Relaxed surfaces of Y3As2Te2In (P3m1)

Miller indices refer to the conventional cell with roughly a = 4.2 Å, c = 15.0 Å. A slab's termination, or an adsorbate's site, needn't be the most stable one. Unless it was free, the lattice is the bulk crystal's, which may come from another functional.

A (0001) slab (4 As, 2 In, 4 Te and 6 Y atoms), relaxed in r2SCAN with the first 10 atoms held:
16
Lattice="4.2097 0 0 0 7.2914 0 0 0 30.3424" pbc="T T F"
Y 0 2.43 11.906
Y 2.105 6.076 11.906
As 2.105 1.215 13.539
As 0 4.861 13.539
Y 0 0 15.204
Y 2.105 3.646 15.204
As 0 2.43 16.857
As 2.105 6.076 16.857
Y 2.105 1.215 18.5
Y 0 4.861 18.5
In 2.105 5.968 8.039
Te 0 0.015 10.005
Te 2.105 3.629 10.069
Te 0 7.261 20.333
Te 2.105 3.664 20.384
In 0 2.326 22.273

A (01-12) slab (8 As, 4 In, 8 Te and 12 Y atoms), relaxed in r2SCAN with the first 13 atoms held:
32
Lattice="4.2097 0 0 0 16.7164 0 0 0 27.2724" pbc="T T F"
Y 0 12.688 11.205
As 2.105 14.688 11.586
Y 0 0 11.953
As 2.105 2.017 12.326
Y 0 4.026 12.703
Te 2.105 6.234 12.983
In 0 8.859 13.061
Te 0 12.058 14.211
Y 2.105 14.278 14.486
As 0 16.278 14.867
Y 2.105 1.59 15.234
As 0 3.607 15.607
Y 2.105 5.616 15.983
Te 0 9.188 7.198
Y 2.105 11.218 8.012
As 0 13.21 8.335
Y 2.105 15.167 8.813
In 2.105 7.535 9.036
As 0 0.427 9.054
Y 2.105 2.383 9.517
Te 0 4.532 9.613
Te 2.105 10.447 10.924
In 2.105 10.816 16.395
Te 0 7.793 16.489
Te 2.105 13.733 17.589
Y 0 15.897 17.646
As 2.105 1.064 18.141
Y 0 3.033 18.351
In 0 10.437 18.838
As 2.105 4.929 18.917
Y 0 6.811 19.308
Te 2.105 8.805 20.398

A (01-13) slab (16 As, 8 In, 16 Te and 24 Y atoms), relaxed in r2SCAN with the first 16 atoms held:
64
Lattice="8.4193 0 0 -2.1048 18.5982 0 0 0 27.0947" pbc="T T F"
In 2.105 11.059 13.547
In 6.314 11.059 13.547
Te 0 8.462 13.933
Te 4.21 8.462 13.933
As 0 0.082 14.016
As 4.21 0.082 14.016
Y 2.105 2.144 14.019
Y 6.314 2.144 14.019
As 0 4.195 14.03
As 4.21 4.195 14.03
Y 2.105 6.239 14.047
Y 6.314 6.239 14.047
Y 0 16.645 13.993
Y 4.21 16.645 13.993
Te 2.105 14.411 14.115
Te 6.314 14.411 14.115
Te 2.105 10.567 7.334
Te 6.315 10.489 7.434
Te -0.007 4.07 7.919
Te 4.217 4.07 7.92
In 2.105 6.383 7.904
Y 0.002 12.596 8.112
Y 4.208 12.595 8.112
As 6.315 14.576 8.147
As 2.104 14.581 8.162
As 2.109 18.552 8.169
As 6.311 18.551 8.166
Y 2.104 1.931 8.306
Y 6.315 1.908 8.297
Y 0.004 16.569 8.322
Y 4.206 16.562 8.325
In 0.023 9.047 9.278
In 4.187 9.047 9.278
Y -0.022 4.165 11.049
Y 4.232 4.165 11.05
Te 2.105 6.312 11.012
Te 6.315 6.322 11.002
Y 0.003 0.025 11.106
Y 4.207 0.024 11.109
As 2.106 2.068 11.122
As 6.314 2.057 11.115
Te -0.004 12.155 11.103
Te 4.213 12.155 11.103
Y 2.105 14.48 11.098
Y 6.314 14.486 11.062
As -0.005 16.538 11.134
As 4.215 16.538 11.136
In 0.003 11.914 16.206
In 4.209 11.907 16.198
Y 0 0.206 16.827
Y 4.209 0.231 16.826
Y -0.001 4.158 16.824
Y 4.21 4.166 16.822
Y -0.003 8.108 16.934
Y 4.213 8.108 16.935
As 2.109 2.174 16.982
As 6.311 2.173 16.978
As 2.104 6.161 16.993
As 6.316 6.155 16.999
In 6.313 14.427 17.221
Te 0.013 16.653 17.162
Te 4.196 16.654 17.164
Te 2.105 10.223 17.707
Te 6.315 10.169 17.733

A (01-11) slab (6 As, 3 In, 6 Te and 9 Y atoms), relaxed in r2SCAN with the first 10 atoms held:
24
Lattice="4.2097 0 0 -2.1048 15.4779 0 0 0 27.0376" pbc="T T F"
Y 0 3.776 11.56
Y 0 12.559 11.932
Te 2.105 5.874 12.301
As 2.105 14.432 12.728
In 0 8.422 12.934
Y 2.105 0.859 13.517
As 0 2.751 14.309
Te 0 11.306 14.736
Y 2.105 4.634 15.103
Y 2.105 13.417 15.475
Te 0 10.274 7.045
In 2.105 8.36 8.383
Y 2.105 12.017 8.441
As 0 13.812 9.23
Y 0 0.084 10.161
As 2.105 2.002 10.756
Te 2.105 10.467 11.007
Te 0 6.762 15.975
As 0 15.198 16.251
Y 0 1.65 16.893
In 2.105 8.682 17.566
As 2.105 3.388 17.757
Y 0 5.243 18.598
Te 2.105 6.86 19.967

A (01-13) slab (8 As, 4 In, 8 Te and 12 Y atoms), relaxed in r2SCAN with the first 16 atoms held:
32
Lattice="4.2097 0 0 -2.1048 18.5982 0 0 0 24.7136" pbc="T T F"
In 0 8.915 10.599
Te 2.105 6.318 10.985
Y 2.105 14.501 11.045
Y 0 0 11.071
As 2.105 2.051 11.082
Y 0 4.095 11.098
As 0 16.537 11.067
Te 0 12.267 11.166
In 2.105 11.059 13.547
Te 0 8.462 13.933
As 0 0.082 14.016
Y 2.105 2.144 14.019
As 0 4.195 14.03
Y 2.105 6.239 14.047
Y 0 16.645 13.993
Te 2.105 14.411 14.115
In 2.105 6.583 7.797
Te 0 4.054 7.932
Te 2.105 10.168 8.012
As 2.105 14.429 8.108
As 2.105 18.493 8.116
Y 0 12.34 8.205
Y 2.105 1.838 8.273
Y 0 16.431 8.256
In 0 13.09 16.648
Y 0 0.232 16.843
Y 0 4.26 16.843
Y 0 8.339 16.895
As 2.105 2.247 16.954
As 2.105 6.288 16.973
Te 2.105 10.515 17.128
Te 0 16.69 17.111
